Relaxed surfaces of RbAgZrTe2S (P21/m)

Miller indices refer to the conventional cell with roughly a = 8.9 Å, b = 4.1 Å, c = 10.5 Å, beta = 112.4°. A slab's termination, or an adsorbate's site, needn't be the most stable one. Unless it was free, the lattice is the bulk crystal's, which may come from another functional.

A (10-1) slab (8 Ag, 8 Rb, 8 S, 16 Te and 8 Zr atoms), relaxed in r2SCAN:
48
Lattice="8.2122 0 0 0 10.8727 0 0 0 31.9069" pbc="T T F"
Rb 7.219 2.907 8.413
Rb 5.089 8.034 8.378
Te 1.046 0.357 9.74
Te 5.105 0.433 9.751
Te 1.079 4.994 10.296
Te 5.096 4.98 10.337
S 3.092 8.077 10.875
S 7.17 8.072 10.86
Ag 1.048 2.386 11.636
Ag 5.119 2.412 11.708
Zr 7.2 10.505 11.737
Zr 3.062 10.503 11.757
Ag 7.223 4.432 12.141
Ag 3.054 4.414 12.228
Zr 1.024 7.163 12.161
Zr 5.136 7.169 12.249
S 1.019 9.605 13.111
S 5.136 9.618 13.117
Te 7.2 1.874 13.55
Te 3.067 1.856 13.583
Te 7.205 6.34 14.157
Te 3.061 6.369 14.177
Rb 3.08 9.734 15.945
Rb 7.185 9.739 15.918
Rb 1.028 3.874 15.989
Rb 5.132 3.879 15.962
Te 5.151 7.245 17.73
Te 1.008 7.274 17.75
Te 5.145 0.884 18.324
Te 1.012 0.867 18.357
S 3.076 3.995 18.79
S 7.193 4.008 18.796
Zr 3.076 6.445 19.658
Zr 7.189 6.45 19.746
Ag 5.158 9.2 19.679
Ag 0.99 9.182 19.766
Zr 5.15 3.11 20.15
Ag 3.093 0.328 20.199
Zr 1.012 3.109 20.17
Ag 7.164 0.355 20.271
S 1.043 5.542 21.047
S 5.12 5.536 21.032
Te 3.116 8.633 21.569
Te 7.133 8.62 21.611
Te 3.108 2.308 22.156
Te 7.166 2.384 22.167
Rb 3.123 5.579 23.528
Rb 0.993 10.707 23.494

A (10-1) slab (4 Ag, 4 Rb, 4 S, 8 Te and 4 Zr atoms), relaxed in r2SCAN with the first 8 atoms held:
24
Lattice="4.1061 0 0 0 10.8727 0 0 0 30.0682" pbc="T T F"
Ag 3.08 4.411 12.191
Zr 1.027 7.164 12.164
S 1.027 9.593 13.111
Te 3.08 1.856 13.613
Te 3.08 6.37 14.136
Rb 3.08 9.714 15.932
Rb 1.027 3.9 15.975
Te 1.027 7.243 17.771
Rb 3.08 2.904 8.342
Rb 1.027 8.002 8.27
Te 1.027 0.407 9.732
Te 1.027 4.955 10.275
S 3.08 8.099 10.751
Ag 1.027 2.372 11.739
Zr 3.08 10.491 11.76
Te 1.027 0.874 18.248
S 3.08 4.001 18.721
Zr 3.08 6.366 19.734
Ag 1.027 9.223 19.736
Ag 3.08 0.362 20.139
Zr 1.027 3.143 20.194
S 1.027 5.552 21.062
Te 3.08 8.708 21.545
Te 3.08 2.304 22.083

A (210) slab (8 Ag, 8 Rb, 8 S, 16 Te and 8 Zr atoms), relaxed in r2SCAN:
48
Lattice="10.4901 0 0 3.435 11.6569 0 0 0 26.3217" pbc="T T F"
Rb 8.765 0.838 7.749
Te 8.643 6.229 7.685
S 11.028 3.584 8.162
Te 12.153 8.766 8.63
Ag 9.392 8.557 8.833
Te 5.019 11.654 8.79
Zr 11.182 6.015 8.899
Rb 5.449 7.724 9.135
Te 5.348 2.189 9.175
Zr 2.453 2.622 9.352
S 3.092 5.266 9.513
Ag 7.612 11.351 9.474
Rb 8.455 3.742 10.624
Te 8.348 9.282 11.206
S 10.759 6.358 11.293
Ag 6.078 0.29 11.399
Te 8.791 0.097 11.468
Zr 11.257 9.041 11.452
Ag 4.493 2.619 11.908
Zr 2.734 5.574 12.011
Te 1.697 2.812 12.067
Te 5.544 5.197 12.34
S 3.069 8.133 12.298
Rb 5.238 10.795 12.385
Rb 8.687 6.648 13.936
Te 4.946 0.588 13.981
S 10.856 9.309 14.023
Zr 7.756 0.211 14.31
Te 8.793 2.973 14.254
Ag 5.997 3.167 14.413
Ag 4.412 5.496 14.923
Te 1.699 5.689 14.854
Zr 2.668 8.401 14.869
S 13.656 11.085 15.029
Te 5.577 8.161 15.115
Rb 2.035 2.043 15.698
S 7.398 0.519 16.808
Ag 6.313 6.091 16.848
Zr 8.037 3.163 16.97
Te 5.142 3.596 17.147
Rb 8.476 9.718 17.187
Zr 13.234 11.428 17.423
Te 8.907 5.788 17.532
Ag 4.533 8.885 17.489
Te 12.262 8.676 17.692
S 9.953 2.201 18.159
Rb 1.725 4.947 18.573
Te 5.282 11.213 18.637

A (100) slab (4 Ag, 4 Rb, 4 S, 8 Te and 4 Zr atoms), relaxed in r2SCAN:
24
Lattice="4.1061 0 0 0 10.4901 0 0 0 31.2093" pbc="T T F"
Te 1.027 8.713 8.147
Ag 1.027 0.902 8.367
Te 3.08 2.16 9.585
Rb 1.027 5.256 9.624
Zr 3.08 9.706 10.047
S 3.08 7.414 11.292
S 1.027 10.128 11.649
Zr 1.027 7.851 12.885
Rb 3.08 1.866 13.358
Te 1.027 4.998 13.358
Te 3.08 8.825 14.768
Ag 3.08 6.075 14.985
Ag 1.027 4.415 16.224
Te 1.027 1.665 16.441
Te 3.08 5.492 17.851
Rb 1.027 8.625 17.851
Zr 3.08 2.639 18.324
S 3.08 0.362 19.56
S 1.027 3.077 19.917
Zr 1.027 0.784 21.163
Rb 3.08 5.234 21.585
Te 1.027 8.33 21.625
Ag 3.08 9.588 22.842
Te 3.08 1.777 23.062

A (11-1) slab (6 Ag, 6 Rb, 6 S, 12 Te and 6 Zr atoms), relaxed in r2SCAN with the first 12 atoms held:
36
Lattice="9.854 0 0 4.4863 9.904 0 0 0 26.0791" pbc="T T F"
S 2.169 2.077 11.601
Zr 6.42 9.421 12.034
Rb 8.932 3.609 12.137
Ag 4.801 4.919 12.231
Te 7.006 6.725 12.882
Te 13.493 9.808 12.958
Te 5.568 2.421 13.121
Te 12.055 5.504 13.198
Ag 4.406 7.31 13.848
Rb 10.129 8.62 13.942
Zr 2.788 2.808 14.045
S 2.552 0.249 14.478
S 3.855 1.156 7.957
Te 8.689 6.225 8.307
Rb 10.777 2.818 8.353
Zr 7.923 8.884 8.817
Ag 6.81 4.218 8.894
Te 5.226 9.05 9.341
Te 4.106 4.726 9.398
Te 7.382 1.658 9.527
Rb 11.827 7.716 10.13
Ag 6.18 6.582 10.213
Zr 4.706 2.073 10.268
S 8.841 9.394 10.981
S 10.22 2.836 15.098
Zr 9.869 0.252 15.812
Rb 7.235 4.513 15.949
Ag 3.027 5.647 15.866
Te 7.193 0.667 16.552
Te 3.981 3.179 16.738
Te 5.101 7.503 16.682
Ag 12.251 8.011 17.185
Zr 11.138 3.345 17.262
Rb 8.284 9.411 17.726
Te 10.372 6.004 17.772
S 0.866 1.169 18.122
